Relaxed structures from a DFT study of adsorbed atomic O on the (111) surface of Ni (Fm-3m); unreconstructed, with the A step (close-packed, with a square microfacet), on the vicinal (557) surface with terraces 12.0 Å wide, one O per 7.3 Å of step

They can include metastable forms, forms that only their symmetry keeps from distorting, and reference structures, such as a clean host or a free molecule. Many lattices were held, and may come from another functional.

A slab (28 Ni atoms, net moment 18.7 μB), relaxed in PBEsol with the first 14 atoms held:
28
Lattice="2.4481 0 0 1.224 12.179 0 0 0 23.4" pbc="T T F"
Ni 3.06 8.304 5.503
Ni 1.836 10.395 5.851
Ni 1.836 0.308 6.199
Ni 0.612 2.399 6.546
Ni 1.836 4.49 6.894
Ni 3.06 6.582 7.242
Ni 1.836 8.673 7.59
Ni 3.06 10.764 7.938
Ni 0.612 0.677 8.286
Ni 1.836 2.768 8.634
Ni 0.612 4.859 8.982
Ni 1.836 6.951 9.33
Ni 3.06 9.042 9.678
Ni 1.836 11.133 10.026
Ni 1.836 1.046 10.368
Ni 0.612 3.138 10.717
Ni 1.836 5.236 11.081
Ni 3.06 7.315 11.423
Ni 1.836 9.408 11.767
Ni 3.06 11.502 12.108
Ni 0.612 1.411 12.445
Ni 1.836 3.526 12.788
Ni 0.612 5.617 13.21
Ni 1.836 7.698 13.483
Ni 3.06 9.783 13.83
Ni 1.836 11.866 14.167
Ni 1.836 1.756 14.504
Ni 0.612 3.795 14.794

A slab (84 Ni and 1 O atoms, net moment 55.3 μB), relaxed in PBEsol with the first 42 atoms held:
85
Lattice="7.3442 0 0 3.6721 12.179 0 0 0 23.4" pbc="T T F"
Ni 3.06 8.304 5.503
Ni 5.508 8.304 5.503
Ni 7.956 8.304 5.503
Ni 4.284 10.395 5.851
Ni 6.732 10.395 5.851
Ni 9.18 10.395 5.851
Ni 1.836 0.308 6.199
Ni 4.284 0.308 6.199
Ni 6.732 0.308 6.199
Ni 3.06 2.399 6.546
Ni 5.508 2.399 6.546
Ni 7.956 2.399 6.546
Ni 1.836 4.49 6.894
Ni 4.284 4.49 6.894
Ni 6.732 4.49 6.894
Ni 3.06 6.582 7.242
Ni 5.508 6.582 7.242
Ni 7.956 6.582 7.242
Ni 4.284 8.673 7.59
Ni 6.732 8.673 7.59
Ni 9.18 8.673 7.59
Ni 5.508 10.764 7.938
Ni 7.956 10.764 7.938
Ni 10.404 10.764 7.938
Ni 0.612 0.677 8.286
Ni 3.06 0.677 8.286
Ni 5.508 0.677 8.286
Ni 1.836 2.768 8.634
Ni 4.284 2.768 8.634
Ni 6.732 2.768 8.634
Ni 3.06 4.859 8.982
Ni 5.508 4.859 8.982
Ni 7.956 4.859 8.982
Ni 4.284 6.951 9.33
Ni 6.732 6.951 9.33
Ni 9.18 6.951 9.33
Ni 3.06 9.042 9.678
Ni 5.508 9.042 9.678
Ni 7.956 9.042 9.678
Ni 4.284 11.133 10.026
Ni 6.732 11.133 10.026
Ni 9.18 11.133 10.026
Ni 1.836 1.047 10.363
Ni 4.284 1.046 10.364
Ni 6.732 1.046 10.364
Ni 3.06 3.136 10.712
Ni 5.508 3.135 10.712
Ni 7.957 3.136 10.712
Ni 1.836 5.235 11.074
Ni 4.283 5.235 11.075
Ni 6.733 5.235 11.075
Ni 3.05 7.315 11.434
Ni 5.508 7.316 11.408
Ni 7.966 7.315 11.434
Ni 9.18 9.411 11.75
Ni 4.278 9.412 11.775
Ni 6.739 9.412 11.775
Ni 5.508 11.501 12.102
Ni 7.956 11.49 12.114
Ni 10.405 11.49 12.114
Ni 0.611 1.41 12.439
Ni 3.061 1.41 12.439
Ni 5.508 1.412 12.435
Ni 1.836 3.519 12.783
Ni 4.284 3.523 12.78
Ni 6.732 3.523 12.78
Ni 3.06 5.601 13.194
Ni 5.508 5.604 13.197
Ni 7.956 5.601 13.194
Ni 4.314 7.68 13.459
Ni 6.702 7.68 13.459
Ni 9.18 7.648 13.575
Ni 5.508 9.797 13.817
Ni 3.09 9.786 13.922
Ni 7.927 9.786 13.922
Ni 4.289 11.883 14.164
Ni 6.727 11.883 14.164
Ni 9.18 11.917 14.157
Ni 1.836 1.765 14.5
Ni 4.28 1.772 14.498
Ni 6.736 1.772 14.498
Ni 3.06 3.803 14.789
Ni 5.508 3.803 14.784
Ni 7.957 3.803 14.789
O 9.18 8.905 14.889

A slab (84 Ni and 1 O atoms, net moment 55.6 μB), relaxed in PBEsol with the first 42 atoms held:
85
Lattice="7.3442 0 0 3.6721 12.179 0 0 0 23.4" pbc="T T F"
Ni 3.06 8.304 5.503
Ni 5.508 8.304 5.503
Ni 7.956 8.304 5.503
Ni 4.284 10.395 5.851
Ni 6.732 10.395 5.851
Ni 9.18 10.395 5.851
Ni 1.836 0.308 6.199
Ni 4.284 0.308 6.199
Ni 6.732 0.308 6.199
Ni 3.06 2.399 6.546
Ni 5.508 2.399 6.546
Ni 7.956 2.399 6.546
Ni 1.836 4.49 6.894
Ni 4.284 4.49 6.894
Ni 6.732 4.49 6.894
Ni 3.06 6.582 7.242
Ni 5.508 6.582 7.242
Ni 7.956 6.582 7.242
Ni 4.284 8.673 7.59
Ni 6.732 8.673 7.59
Ni 9.18 8.673 7.59
Ni 5.508 10.764 7.938
Ni 7.956 10.764 7.938
Ni 10.404 10.764 7.938
Ni 0.612 0.677 8.286
Ni 3.06 0.677 8.286
Ni 5.508 0.677 8.286
Ni 1.836 2.768 8.634
Ni 4.284 2.768 8.634
Ni 6.732 2.768 8.634
Ni 3.06 4.859 8.982
Ni 5.508 4.859 8.982
Ni 7.956 4.859 8.982
Ni 4.284 6.951 9.33
Ni 6.732 6.951 9.33
Ni 9.18 6.951 9.33
Ni 3.06 9.042 9.678
Ni 5.508 9.042 9.678
Ni 7.956 9.042 9.678
Ni 4.284 11.133 10.026
Ni 6.732 11.133 10.026
Ni 9.18 11.133 10.026
Ni 1.835 1.047 10.365
Ni 4.284 1.048 10.364
Ni 6.733 1.047 10.365
Ni 3.058 3.137 10.713
Ni 5.51 3.137 10.713
Ni 7.956 3.138 10.714
Ni 1.829 5.236 11.088
Ni 4.284 5.234 11.062
Ni 6.739 5.236 11.088
Ni 3.055 7.317 11.433
Ni 5.514 7.317 11.433
Ni 7.956 7.32 11.411
Ni 4.284 9.408 11.759
Ni 6.731 9.405 11.77
Ni 9.181 9.405 11.77
Ni 5.509 11.504 12.105
Ni 7.956 11.506 12.101
Ni 10.404 11.504 12.105
Ni 0.612 1.412 12.444
Ni 3.059 1.417 12.44
Ni 5.509 1.417 12.44
Ni 1.83 3.522 12.788
Ni 4.284 3.518 12.776
Ni 6.738 3.522 12.788
Ni 3.09 5.599 13.176
Ni 5.478 5.599 13.176
Ni 7.956 5.594 13.311
Ni 4.284 7.713 13.479
Ni 6.696 7.717 13.569
Ni 9.217 7.717 13.569
Ni 3.068 9.802 13.821
Ni 5.5 9.802 13.821
Ni 7.956 9.833 13.814
Ni 4.284 11.872 14.167
Ni 6.731 11.878 14.165
Ni 9.182 11.878 14.165
Ni 1.84 1.744 14.506
Ni 6.728 1.744 14.506
Ni 4.284 1.756 14.501
O 7.956 6.914 14.588
Ni 7.956 3.736 14.822
Ni 3.061 3.787 14.783
Ni 5.507 3.787 14.783

A slab (84 Ni and 1 O atoms, net moment 55.6 μB), relaxed in PBEsol with the first 42 atoms held:
85
Lattice="7.3442 0 0 3.6721 12.179 0 0 0 23.4" pbc="T T F"
Ni 3.06 8.304 5.503
Ni 5.508 8.304 5.503
Ni 7.956 8.304 5.503
Ni 4.284 10.395 5.851
Ni 6.732 10.395 5.851
Ni 9.18 10.395 5.851
Ni 1.836 0.308 6.199
Ni 4.284 0.308 6.199
Ni 6.732 0.308 6.199
Ni 3.06 2.399 6.546
Ni 5.508 2.399 6.546
Ni 7.956 2.399 6.546
Ni 1.836 4.49 6.894
Ni 4.284 4.49 6.894
Ni 6.732 4.49 6.894
Ni 3.06 6.582 7.242
Ni 5.508 6.582 7.242
Ni 7.956 6.582 7.242
Ni 4.284 8.673 7.59
Ni 6.732 8.673 7.59
Ni 9.18 8.673 7.59
Ni 5.508 10.764 7.938
Ni 7.956 10.764 7.938
Ni 10.404 10.764 7.938
Ni 0.612 0.677 8.286
Ni 3.06 0.677 8.286
Ni 5.508 0.677 8.286
Ni 1.836 2.768 8.634
Ni 4.284 2.768 8.634
Ni 6.732 2.768 8.634
Ni 3.06 4.859 8.982
Ni 5.508 4.859 8.982
Ni 7.956 4.859 8.982
Ni 4.284 6.951 9.33
Ni 6.732 6.951 9.33
Ni 9.18 6.951 9.33
Ni 3.06 9.042 9.678
Ni 5.508 9.042 9.678
Ni 7.956 9.042 9.678
Ni 4.284 11.133 10.026
Ni 6.732 11.133 10.026
Ni 9.18 11.133 10.026
Ni 1.836 1.048 10.366
Ni 4.285 1.046 10.364
Ni 6.732 1.046 10.364
Ni 3.062 3.138 10.712
Ni 5.508 3.14 10.71
Ni 7.955 3.138 10.712
Ni 1.836 5.232 11.08
Ni 4.279 5.238 11.086
Ni 6.738 5.238 11.086
Ni 3.056 7.316 11.426
Ni 5.508 7.314 11.414
Ni 7.96 7.316 11.426
Ni 4.283 9.415 11.76
Ni 6.733 9.415 11.76
Ni 9.18 9.396 11.778
Ni 5.508 11.508 12.105
Ni 7.958 11.503 12.104
Ni 10.403 11.503 12.104
Ni 0.609 1.41 12.444
Ni 3.064 1.41 12.444
Ni 5.508 1.415 12.44
Ni 1.836 3.492 12.78
Ni 4.284 3.522 12.778
Ni 6.732 3.522 12.778
Ni 5.508 5.619 13.188
Ni 3.097 5.614 13.259
Ni 7.919 5.614 13.259
Ni 4.317 7.738 13.474
Ni 6.699 7.738 13.474
Ni 9.18 7.731 13.58
Ni 3.062 9.798 13.822
Ni 5.508 9.807 13.826
Ni 7.955 9.798 13.822
Ni 4.281 11.867 14.169
Ni 6.736 11.867 14.169
Ni 9.18 11.873 14.164
Ni 1.836 1.729 14.51
Ni 4.286 1.75 14.504
Ni 6.731 1.75 14.504
O 9.18 6.144 14.493
Ni 3.068 3.74 14.806
Ni 7.949 3.74 14.806
Ni 5.508 3.799 14.775

A slab (84 Ni and 1 O atoms, net moment 55.3 μB), relaxed in PBEsol with the first 42 atoms held:
85
Lattice="7.3442 0 0 3.6721 12.179 0 0 0 23.4" pbc="T T F"
Ni 3.06 8.304 5.503
Ni 5.508 8.304 5.503
Ni 7.956 8.304 5.503
Ni 4.284 10.395 5.851
Ni 6.732 10.395 5.851
Ni 9.18 10.395 5.851
Ni 1.836 0.308 6.199
Ni 4.284 0.308 6.199
Ni 6.732 0.308 6.199
Ni 3.06 2.399 6.546
Ni 5.508 2.399 6.546
Ni 7.956 2.399 6.546
Ni 1.836 4.49 6.894
Ni 4.284 4.49 6.894
Ni 6.732 4.49 6.894
Ni 3.06 6.582 7.242
Ni 5.508 6.582 7.242
Ni 7.956 6.582 7.242
Ni 4.284 8.673 7.59
Ni 6.732 8.673 7.59
Ni 9.18 8.673 7.59
Ni 5.508 10.764 7.938
Ni 7.956 10.764 7.938
Ni 10.404 10.764 7.938
Ni 0.612 0.677 8.286
Ni 3.06 0.677 8.286
Ni 5.508 0.677 8.286
Ni 1.836 2.768 8.634
Ni 4.284 2.768 8.634
Ni 6.732 2.768 8.634
Ni 3.06 4.859 8.982
Ni 5.508 4.859 8.982
Ni 7.956 4.859 8.982
Ni 4.284 6.951 9.33
Ni 6.732 6.951 9.33
Ni 9.18 6.951 9.33
Ni 3.06 9.042 9.678
Ni 5.508 9.042 9.678
Ni 7.956 9.042 9.678
Ni 4.284 11.133 10.026
Ni 6.732 11.133 10.026
Ni 9.18 11.133 10.026
Ni 1.834 1.046 10.374
Ni 4.286 1.046 10.374
Ni 6.732 1.045 10.363
Ni 3.06 3.134 10.716
Ni 5.508 3.133 10.714
Ni 7.957 3.133 10.714
Ni 1.838 5.236 11.081
Ni 4.282 5.236 11.081
Ni 6.732 5.236 11.073
Ni 3.06 7.32 11.416
Ni 5.509 7.317 11.422
Ni 7.956 7.317 11.422
Ni 4.282 9.406 11.762
Ni 6.732 9.408 11.764
Ni 9.182 9.406 11.762
Ni 5.506 11.5 12.104
Ni 7.959 11.5 12.104
Ni 10.404 11.506 12.105
Ni 0.623 1.416 12.462
Ni 3.06 1.415 12.458
Ni 5.497 1.416 12.462
Ni 1.839 3.525 12.78
Ni 4.281 3.525 12.78
Ni 6.732 3.523 12.771
Ni 3.06 5.618 13.212
Ni 5.507 5.624 13.2
Ni 7.958 5.624 13.2
Ni 4.282 7.694 13.484
Ni 6.732 7.696 13.485
Ni 9.183 7.694 13.484
Ni 3.06 9.778 13.821
Ni 5.503 9.769 13.82
Ni 7.961 9.769 13.82
Ni 6.732 11.812 14.144
Ni 4.281 11.857 14.158
Ni 9.183 11.857 14.158
Ni 6.732 1.762 14.489
Ni 1.812 1.729 14.596
Ni 4.308 1.729 14.596
Ni 3.06 3.837 14.81
Ni 5.546 3.84 14.77
Ni 7.918 3.84 14.77
O 3.06 2.314 15.787

A slab (84 Ni and 1 O atoms, net moment 56 μB), relaxed in PBEsol with the first 42 atoms held:
85
Lattice="7.3442 0 0 3.6721 12.179 0 0 0 23.4" pbc="T T F"
Ni 3.06 8.304 5.503
Ni 5.508 8.304 5.503
Ni 7.956 8.304 5.503
Ni 4.284 10.395 5.851
Ni 6.732 10.395 5.851
Ni 9.18 10.395 5.851
Ni 1.836 0.308 6.199
Ni 4.284 0.308 6.199
Ni 6.732 0.308 6.199
Ni 3.06 2.399 6.546
Ni 5.508 2.399 6.546
Ni 7.956 2.399 6.546
Ni 1.836 4.49 6.894
Ni 4.284 4.49 6.894
Ni 6.732 4.49 6.894
Ni 3.06 6.582 7.242
Ni 5.508 6.582 7.242
Ni 7.956 6.582 7.242
Ni 4.284 8.673 7.59
Ni 6.732 8.673 7.59
Ni 9.18 8.673 7.59
Ni 5.508 10.764 7.938
Ni 7.956 10.764 7.938
Ni 10.404 10.764 7.938
Ni 0.612 0.677 8.286
Ni 3.06 0.677 8.286
Ni 5.508 0.677 8.286
Ni 1.836 2.768 8.634
Ni 4.284 2.768 8.634
Ni 6.732 2.768 8.634
Ni 3.06 4.859 8.982
Ni 5.508 4.859 8.982
Ni 7.956 4.859 8.982
Ni 4.284 6.951 9.33
Ni 6.732 6.951 9.33
Ni 9.18 6.951 9.33
Ni 3.06 9.042 9.678
Ni 5.508 9.042 9.678
Ni 7.956 9.042 9.678
Ni 4.284 11.133 10.026
Ni 6.732 11.133 10.026
Ni 9.18 11.133 10.026
Ni 1.836 1.046 10.367
Ni 4.286 1.046 10.364
Ni 6.73 1.046 10.364
Ni 3.066 3.136 10.704
Ni 5.508 3.141 10.71
Ni 7.95 3.136 10.704
Ni 1.836 5.233 11.079
Ni 4.277 5.237 11.093
Ni 6.739 5.237 11.093
Ni 3.061 7.308 11.431
Ni 5.508 7.313 11.42
Ni 7.956 7.308 11.431
Ni 4.283 9.411 11.762
Ni 6.733 9.411 11.762
Ni 9.18 9.413 11.756
Ni 5.508 11.502 12.106
Ni 7.957 11.505 12.105
Ni 10.403 11.505 12.105
Ni 0.607 1.406 12.442
Ni 3.065 1.406 12.442
Ni 5.508 1.415 12.448
Ni 1.836 3.474 12.728
Ni 4.286 3.519 12.781
Ni 6.731 3.519 12.781
Ni 5.508 5.623 13.202
Ni 3.054 5.644 13.259
Ni 7.963 5.644 13.259
Ni 4.295 7.724 13.481
Ni 6.721 7.724 13.481
Ni 9.18 7.76 13.476
Ni 3.065 9.799 13.823
Ni 5.508 9.793 13.826
Ni 7.952 9.799 13.823
Ni 4.281 11.872 14.168
Ni 6.735 11.872 14.168
Ni 9.18 11.855 14.168
Ni 1.836 1.73 14.502
Ni 4.284 1.753 14.502
Ni 6.733 1.753 14.502
Ni 3.07 3.794 14.806
Ni 5.508 3.781 14.782
Ni 7.946 3.794 14.806
O 1.836 5.201 14.79

A slab (84 Ni and 1 O atoms, net moment 55.5 μB), relaxed in PBEsol with the first 42 atoms held:
85
Lattice="7.3442 0 0 3.6721 12.179 0 0 0 23.4" pbc="T T F"
Ni 3.06 8.304 5.503
Ni 5.508 8.304 5.503
Ni 7.956 8.304 5.503
Ni 4.284 10.395 5.851
Ni 6.732 10.395 5.851
Ni 9.18 10.395 5.851
Ni 1.836 0.308 6.199
Ni 4.284 0.308 6.199
Ni 6.732 0.308 6.199
Ni 3.06 2.399 6.546
Ni 5.508 2.399 6.546
Ni 7.956 2.399 6.546
Ni 1.836 4.49 6.894
Ni 4.284 4.49 6.894
Ni 6.732 4.49 6.894
Ni 3.06 6.582 7.242
Ni 5.508 6.582 7.242
Ni 7.956 6.582 7.242
Ni 4.284 8.673 7.59
Ni 6.732 8.673 7.59
Ni 9.18 8.673 7.59
Ni 5.508 10.764 7.938
Ni 7.956 10.764 7.938
Ni 10.404 10.764 7.938
Ni 0.612 0.677 8.286
Ni 3.06 0.677 8.286
Ni 5.508 0.677 8.286
Ni 1.836 2.768 8.634
Ni 4.284 2.768 8.634
Ni 6.732 2.768 8.634
Ni 3.06 4.859 8.982
Ni 5.508 4.859 8.982
Ni 7.956 4.859 8.982
Ni 4.284 6.951 9.33
Ni 6.732 6.951 9.33
Ni 9.18 6.951 9.33
Ni 3.06 9.042 9.678
Ni 5.508 9.042 9.678
Ni 7.956 9.042 9.678
Ni 4.284 11.133 10.026
Ni 6.732 11.133 10.026
Ni 9.18 11.133 10.026
Ni 1.836 1.047 10.37
Ni 4.281 1.047 10.368
Ni 6.735 1.047 10.368
Ni 3.062 3.135 10.716
Ni 5.508 3.138 10.703
Ni 7.954 3.135 10.716
Ni 1.836 5.237 11.08
Ni 4.284 5.234 11.08
Ni 6.733 5.234 11.08
Ni 3.06 7.314 11.426
Ni 5.508 7.314 11.425
Ni 7.956 7.314 11.426
Ni 4.284 9.407 11.764
Ni 6.732 9.407 11.764
Ni 9.18 9.407 11.766
Ni 5.508 11.5 12.105
Ni 7.954 11.502 12.106
Ni 10.407 11.502 12.106
Ni 5.508 1.412 12.424
Ni 0.628 1.416 12.464
Ni 3.044 1.416 12.464
Ni 1.836 3.53 12.763
Ni 4.283 3.526 12.783
Ni 6.734 3.526 12.783
Ni 3.061 5.616 13.209
Ni 5.508 5.617 13.21
Ni 7.955 5.616 13.209
Ni 4.285 7.698 13.486
Ni 6.731 7.698 13.486
Ni 9.18 7.698 13.486
Ni 3.061 9.78 13.824
Ni 5.508 9.777 13.825
Ni 7.955 9.78 13.824
Ni 9.18 11.849 14.159
Ni 4.288 11.859 14.166
Ni 6.728 11.859 14.166
Ni 4.315 1.741 14.473
Ni 6.701 1.741 14.473
Ni 1.836 1.727 14.624
Ni 3.113 3.824 14.837
Ni 5.508 3.812 14.779
Ni 7.903 3.824 14.837
O 1.836 3.115 15.872

A slab (84 Ni and 1 O atoms, net moment 55.9 μB), relaxed in PBEsol with the first 42 atoms held:
85
Lattice="7.3442 0 0 3.6721 12.179 0 0 0 23.4" pbc="T T F"
Ni 3.06 8.304 5.503
Ni 5.508 8.304 5.503
Ni 7.956 8.304 5.503
Ni 4.284 10.395 5.851
Ni 6.732 10.395 5.851
Ni 9.18 10.395 5.851
Ni 1.836 0.308 6.199
Ni 4.284 0.308 6.199
Ni 6.732 0.308 6.199
Ni 3.06 2.399 6.546
Ni 5.508 2.399 6.546
Ni 7.956 2.399 6.546
Ni 1.836 4.49 6.894
Ni 4.284 4.49 6.894
Ni 6.732 4.49 6.894
Ni 3.06 6.582 7.242
Ni 5.508 6.582 7.242
Ni 7.956 6.582 7.242
Ni 4.284 8.673 7.59
Ni 6.732 8.673 7.59
Ni 9.18 8.673 7.59
Ni 5.508 10.764 7.938
Ni 7.956 10.764 7.938
Ni 10.404 10.764 7.938
Ni 0.612 0.677 8.286
Ni 3.06 0.677 8.286
Ni 5.508 0.677 8.286
Ni 1.836 2.768 8.634
Ni 4.284 2.768 8.634
Ni 6.732 2.768 8.634
Ni 3.06 4.859 8.982
Ni 5.508 4.859 8.982
Ni 7.956 4.859 8.982
Ni 4.284 6.951 9.33
Ni 6.732 6.951 9.33
Ni 9.18 6.951 9.33
Ni 3.06 9.042 9.678
Ni 5.508 9.042 9.678
Ni 7.956 9.042 9.678
Ni 4.284 11.133 10.026
Ni 6.732 11.133 10.026
Ni 9.18 11.133 10.026
Ni 1.836 1.049 10.365
Ni 4.284 1.047 10.365
Ni 6.732 1.047 10.365
Ni 3.061 3.138 10.721
Ni 5.508 3.136 10.704
Ni 7.955 3.138 10.721
Ni 1.836 5.233 11.078
Ni 4.287 5.231 11.075
Ni 6.729 5.231 11.075
Ni 3.06 7.315 11.426
Ni 5.508 7.315 11.425
Ni 7.957 7.315 11.426
Ni 4.285 9.413 11.766
Ni 6.732 9.413 11.766
Ni 9.18 9.411 11.765
Ni 5.508 11.508 12.108
Ni 7.957 11.505 12.106
Ni 10.404 11.505 12.106
Ni 0.612 1.422 12.442
Ni 3.06 1.422 12.442
Ni 5.508 1.425 12.438
Ni 1.836 3.533 12.791
Ni 4.281 3.536 12.799
Ni 6.736 3.536 12.799
Ni 3.068 5.623 13.189
Ni 5.508 5.628 13.202
Ni 7.948 5.623 13.189
Ni 4.285 7.711 13.486
Ni 6.731 7.711 13.486
Ni 9.18 7.707 13.484
Ni 3.059 9.795 13.825
Ni 5.508 9.794 13.826
Ni 7.958 9.795 13.825
Ni 4.281 11.881 14.163
Ni 6.735 11.881 14.163
Ni 9.18 11.883 14.164
Ni 1.836 1.748 14.488
Ni 4.287 1.787 14.488
Ni 6.729 1.787 14.488
Ni 5.508 3.829 14.789
Ni 3.093 3.87 14.885
Ni 7.924 3.87 14.885
O 1.836 4.133 16.041

A slab (84 Ni and 1 O atoms, net moment 56.5 μB), relaxed in PBEsol with the first 42 atoms held:
85
Lattice="7.3442 0 0 3.6721 12.179 0 0 0 23.4" pbc="T T F"
Ni 3.06 8.304 5.503
Ni 5.508 8.304 5.503
Ni 7.956 8.304 5.503
Ni 4.284 10.395 5.851
Ni 6.732 10.395 5.851
Ni 9.18 10.395 5.851
Ni 1.836 0.308 6.199
Ni 4.284 0.308 6.199
Ni 6.732 0.308 6.199
Ni 3.06 2.399 6.546
Ni 5.508 2.399 6.546
Ni 7.956 2.399 6.546
Ni 1.836 4.49 6.894
Ni 4.284 4.49 6.894
Ni 6.732 4.49 6.894
Ni 3.06 6.582 7.242
Ni 5.508 6.582 7.242
Ni 7.956 6.582 7.242
Ni 4.284 8.673 7.59
Ni 6.732 8.673 7.59
Ni 9.18 8.673 7.59
Ni 5.508 10.764 7.938
Ni 7.956 10.764 7.938
Ni 10.404 10.764 7.938
Ni 0.612 0.677 8.286
Ni 3.06 0.677 8.286
Ni 5.508 0.677 8.286
Ni 1.836 2.768 8.634
Ni 4.284 2.768 8.634
Ni 6.732 2.768 8.634
Ni 3.06 4.859 8.982
Ni 5.508 4.859 8.982
Ni 7.956 4.859 8.982
Ni 4.284 6.951 9.33
Ni 6.732 6.951 9.33
Ni 9.18 6.951 9.33
Ni 3.06 9.042 9.678
Ni 5.508 9.042 9.678
Ni 7.956 9.042 9.678
Ni 4.284 11.133 10.026
Ni 6.732 11.133 10.026
Ni 9.18 11.133 10.026
Ni 1.836 1.046 10.364
Ni 4.284 1.046 10.364
Ni 6.732 1.049 10.363
Ni 3.06 3.136 10.713
Ni 5.508 3.136 10.713
Ni 7.957 3.136 10.713
Ni 1.836 5.235 11.077
Ni 4.284 5.235 11.077
Ni 6.732 5.234 11.077
Ni 3.06 7.315 11.429
Ni 5.505 7.317 11.427
Ni 7.96 7.317 11.427
Ni 4.274 9.411 11.774
Ni 6.732 9.408 11.77
Ni 9.191 9.411 11.774
Ni 5.506 11.499 12.107
Ni 7.958 11.499 12.107
Ni 10.404 11.489 12.11
Ni 0.611 1.407 12.44
Ni 3.06 1.411 12.438
Ni 5.509 1.407 12.44
Ni 1.836 3.524 12.78
Ni 4.285 3.524 12.78
Ni 6.732 3.527 12.78
Ni 3.06 5.606 13.202
Ni 5.508 5.617 13.206
Ni 7.957 5.617 13.206
Ni 4.296 7.679 13.491
Ni 6.732 7.69 13.483
Ni 9.168 7.679 13.491
Ni 5.53 9.785 13.829
Ni 7.934 9.785 13.829
Ni 3.06 9.776 13.892
Ni 4.291 11.895 14.171
Ni 6.732 11.884 14.165
Ni 9.174 11.895 14.171
Ni 1.836 1.769 14.498
Ni 4.285 1.769 14.498
Ni 6.732 1.78 14.496
Ni 3.06 3.8 14.786
Ni 5.506 3.81 14.784
Ni 7.958 3.81 14.784
O 3.06 9.502 15.52

A slab (84 Ni and 1 O atoms, net moment 56.7 μB), relaxed in PBEsol with the first 42 atoms held:
85
Lattice="7.3442 0 0 3.6721 12.179 0 0 0 23.4" pbc="T T F"
Ni 3.06 8.304 5.503
Ni 5.508 8.304 5.503
Ni 7.956 8.304 5.503
Ni 4.284 10.395 5.851
Ni 6.732 10.395 5.851
Ni 9.18 10.395 5.851
Ni 1.836 0.308 6.199
Ni 4.284 0.308 6.199
Ni 6.732 0.308 6.199
Ni 3.06 2.399 6.546
Ni 5.508 2.399 6.546
Ni 7.956 2.399 6.546
Ni 1.836 4.49 6.894
Ni 4.284 4.49 6.894
Ni 6.732 4.49 6.894
Ni 3.06 6.582 7.242
Ni 5.508 6.582 7.242
Ni 7.956 6.582 7.242
Ni 4.284 8.673 7.59
Ni 6.732 8.673 7.59
Ni 9.18 8.673 7.59
Ni 5.508 10.764 7.938
Ni 7.956 10.764 7.938
Ni 10.404 10.764 7.938
Ni 0.612 0.677 8.286
Ni 3.06 0.677 8.286
Ni 5.508 0.677 8.286
Ni 1.836 2.768 8.634
Ni 4.284 2.768 8.634
Ni 6.732 2.768 8.634
Ni 3.06 4.859 8.982
Ni 5.508 4.859 8.982
Ni 7.956 4.859 8.982
Ni 4.284 6.951 9.33
Ni 6.732 6.951 9.33
Ni 9.18 6.951 9.33
Ni 3.06 9.042 9.678
Ni 5.508 9.042 9.678
Ni 7.956 9.042 9.678
Ni 4.284 11.133 10.026
Ni 6.732 11.133 10.026
Ni 9.18 11.133 10.026
Ni 1.837 1.047 10.364
Ni 4.284 1.046 10.369
Ni 6.731 1.047 10.364
Ni 3.064 3.136 10.716
Ni 5.505 3.136 10.716
Ni 7.956 3.137 10.722
Ni 1.837 5.23 11.081
Ni 4.284 5.23 11.075
Ni 6.731 5.23 11.081
Ni 3.06 7.315 11.424
Ni 5.508 7.315 11.424
Ni 7.956 7.309 11.431
Ni 4.284 9.41 11.768
Ni 6.733 9.408 11.765
Ni 9.18 9.408 11.765
Ni 5.509 11.503 12.106
Ni 7.956 11.503 12.106
Ni 10.403 11.503 12.106
Ni 0.612 1.418 12.44
Ni 3.059 1.42 12.444
Ni 5.509 1.42 12.444
Ni 1.827 3.53 12.803
Ni 4.284 3.531 12.808
Ni 6.741 3.53 12.803
Ni 3.065 5.623 13.198
Ni 5.503 5.623 13.198
Ni 7.956 5.615 13.205
Ni 4.284 7.704 13.487
Ni 6.73 7.704 13.486
Ni 9.183 7.704 13.486
Ni 3.06 9.788 13.826
Ni 5.508 9.788 13.826
Ni 7.956 9.788 13.825
Ni 4.284 11.871 14.164
Ni 6.734 11.871 14.165
Ni 9.179 11.871 14.165
Ni 1.839 1.757 14.488
Ni 4.284 1.761 14.502
Ni 6.729 1.757 14.488
Ni 3.072 3.818 14.816
Ni 5.496 3.818 14.816
Ni 7.956 3.821 14.881
O 7.956 4.42 16.394
